Relaxed crystal structures

TiAs2O7 (C2), relaxed in HSE06:
{"group": "C2", "cell": {"a": 6.84, "b": 8.065, "c": 4.733, "beta": 103.2}, "sites": [["Ti", "2a", 0, 0.357, 0], ["As", "4c", 0.205, 0.0039, 0.4061], ["O", "2b", 0, 0.9103, 0.5], ["O", "4c", 0.3791, 0.0231, 0.7139], ["O", "4c", 0.1307, 0.1884, 0.2651], ["O", "4c", 0.2645, 0.875, 0.1649]]}

TiAs2O7 (P21/c), relaxed in HSE06:
{"group": "P2_1/c", "cell": {"a": 5.192, "b": 13.044, "c": 9.763, "beta": 120.98}, "sites": [["Ti", "4e", 0.1289, 0.151, 0.3442], ["As", "4e", 0.2775, 0.6933, 0.5593], ["As", "4e", 0.3881, 0.018, 0.6916], ["O", "4e", 0.0048, 0.1821, 0.1274], ["O", "4e", 0.1478, 0.5343, 0.2354], ["O", "4e", 0.1793, 0.7386, 0.1689], ["O", "4e", 0.2338, 0.1139, 0.5619], ["O", "4e", 0.3265, 0.5682, 0.63], ["O", "4e", 0.4011, 0.2311, 0.9223], ["O", "4e", 0.4516, 0.0681, 0.3658]]}

Ti5O(AsO4)6 (R-3), relaxed in HSE06:
{"group": "R-3", "cell": {"a": 8.677, "c": 26.649}, "sites": [["Ti", "3a", 0, 0, 0], ["Ti", "6c", 0, 0, 0.1816], ["Ti", "6c", 0, 0, 0.433], ["As", "18f", 0.2788, 0.2604, 0.0929], ["O", "3b", 0, 0, 0.5], ["O", "18f", 0.1225, 0.2089, 0.1365], ["O", "18f", 0.2087, 0.1384, 0.0411], ["O", "18f", 0.3459, 0.4765, 0.0772], ["O", "18f", 0.4571, 0.2548, 0.1134]]}

Ti3O3(AsO4)2 (C2/c), relaxed in HSE06:
{"group": "C2/c", "cell": {"a": 9.193, "b": 5.305, "c": 22.99, "beta": 89.81}, "sites": [["Ti", "4a", 0, 0, 0], ["Ti", "8f", 0.3331, 0.9926, 0.2202], ["As", "8f", 0.3327, 0, 0.0675], ["O", "8f", 0.3321, 0.0002, 0.1418], ["O", "4e", 0, 0.6083, 0.25], ["O", "8f", 0.1911, 0.181, 0.2514], ["O", "8f", 0.1652, 0.0855, 0.0485], ["O", "8f", 0.874, 0.2057, 0.0485], ["O", "8f", 0.9594, 0.7087, 0.0485]]}

TiTe2O6 (C2), relaxed in HSE06:
{"group": "C2", "cell": {"a": 9.565, "b": 4.818, "c": 7.17, "beta": 79.83}, "sites": [["Ti", "2a", 0, 0.4513, 0], ["Te", "4c", 0.7, 0.6153, 0.3303], ["O", "4c", 0.8844, 0.251, 0.8879], ["O", "4c", 0.8833, 0.6509, 0.1844], ["O", "4c", 0.3061, -0.0374, 0.5597]]}

Ti3(AsO4)4 (Fd-3), relaxed in HSE06:
{"group": "Fd-3", "origin": 2, "cell": {"a": 14.408}, "sites": [["Ti", "8a", 0.125, 0.125, 0.125], ["Ti", "16d", 0.5, 0.5, 0.5], ["As", "32e", 0.2669, 0.2669, 0.2669], ["O", "32e", 0.1976, 0.1976, 0.1976], ["O", "96g", 0.3714, 0.2192, 0.2734]]}

Ti5O(AsO4)6 (P-31c), relaxed in HSE06:
{"group": "P-31c", "cell": {"a": 8.691, "c": 18.032}, "sites": [["Ti", "2c", "1/3", "2/3", 0.25], ["Ti", "4f", "1/3", "2/3", 0.9755], ["Ti", "4e", 0, 0, 0.0982], ["As", "12i", 0.0556, 0.4045, 0.1081], ["O", "2b", 0, 0, 0], ["O", "12i", 0.2092, 0.4577, 0.0422], ["O", "12i", 0.1349, 0.5116, 0.1872], ["O", "12i", -0.0197, 0.1863, 0.1293], ["O", "12i", 0.8786, 0.417, 0.0812]]}

TiAs2O5 (C2), relaxed in HSE06:
{"group": "C2", "cell": {"a": 6.682, "b": 8.771, "c": 6.006, "beta": 100.92}, "sites": [["Ti", "2b", 0, 0.3126, 0.5], ["As", "4c", 0.2231, 0.0723, 0.1375], ["O", "2a", 0, -0.0259, 0], ["O", "4c", 0.1029, 0.1981, 0.3014], ["O", "4c", 0.3022, 0.9318, 0.3449]]}

TiAs2O5 (P-421m), relaxed in HSE06:
{"group": "P-42_1m", "cell": {"a": 7.16, "c": 7.715}, "sites": [["Ti", "2a", 0, 0, 0], ["As", "4e", 0.1677, 0.6677, 0.285], ["O", "2c", 0, 0.5, 0.3499], ["O", "8f", 0.2982, 0.5363, 0.1344]]}

TiAs2O5 (P21), relaxed in HSE06:
{"group": "P2_1", "cell": {"a": 6.322, "b": 7.349, "c": 7.605, "beta": 105.88}, "sites": [["Ti", "2a", 0.8324, 0, 0.097], ["As", "2a", 1.019, 0.6043, 0.2882], ["As", "2a", 0.5855, 0.3563, 0.2634], ["O", "2a", 0.7413, 0.5587, 0.2842], ["O", "2a", 0.9841, 0.8417, 0.2697], ["O", "2a", 0.7731, 0.2037, 0.2094], ["O", "2a", 0.0059, 0.5601, 0.0556], ["O", "2a", 0.4147, 0.3987, 0.039]]}

TiAs2O5 (P21/c), relaxed in HSE06:
{"group": "P2_1/n", "cell": {"a": 6.211, "b": 7.39, "c": 14.895, "beta": 93.12}, "sites": [["Ti", "4e", 0.056, 0.3527, 0.7973], ["As", "4e", 0.1995, 0.959, 0.8942], ["As", "4e", 0.7657, 0.7065, 0.8797], ["O", "4e", 0.9197, 0.906, 0.8979], ["O", "4e", 0.1612, 0.1935, 0.8815], ["O", "4e", 0.9728, 0.5563, 0.8538], ["O", "4e", 0.2404, 0.9084, 0.7796], ["O", "4e", 0.6646, 0.7572, 0.7682]]}

TiAs2O5 (Pbcn), relaxed in HSE06:
{"group": "Pbcn", "cell": {"a": 6.962, "b": 10.279, "c": 5.822}, "sites": [["Ti", "4c", 0, 0.0753, 0.25], ["As", "8d", 0.1197, 0.3511, 0.0135], ["O", "4c", 0, 0.4292, 0.25], ["O", "8d", 0.1714, 0.2002, 0.1561], ["O", "8d", 0.1492, 0.9344, 0.0439]]}

TiAs2O5 (P21), relaxed in HSE06:
{"group": "P2_1", "cell": {"a": 7.373, "b": 7.445, "c": 5.809, "beta": 99.94}, "sites": [["Ti", "2a", 0.7239, 0, 0.0017], ["As", "2a", 0.6437, 0.3338, 0.4057], ["As", "2a", 0.837, 0.5646, 0.0671], ["O", "2a", 0.8294, 0.468, 0.3465], ["O", "2a", 0.0789, 0.587, 0.1085], ["O", "2a", 0.7905, 0.7892, 0.1396], ["O", "2a", 0.6512, 0.1583, 0.2022], ["O", "2a", 0.4625, 0.4583, 0.2362]]}
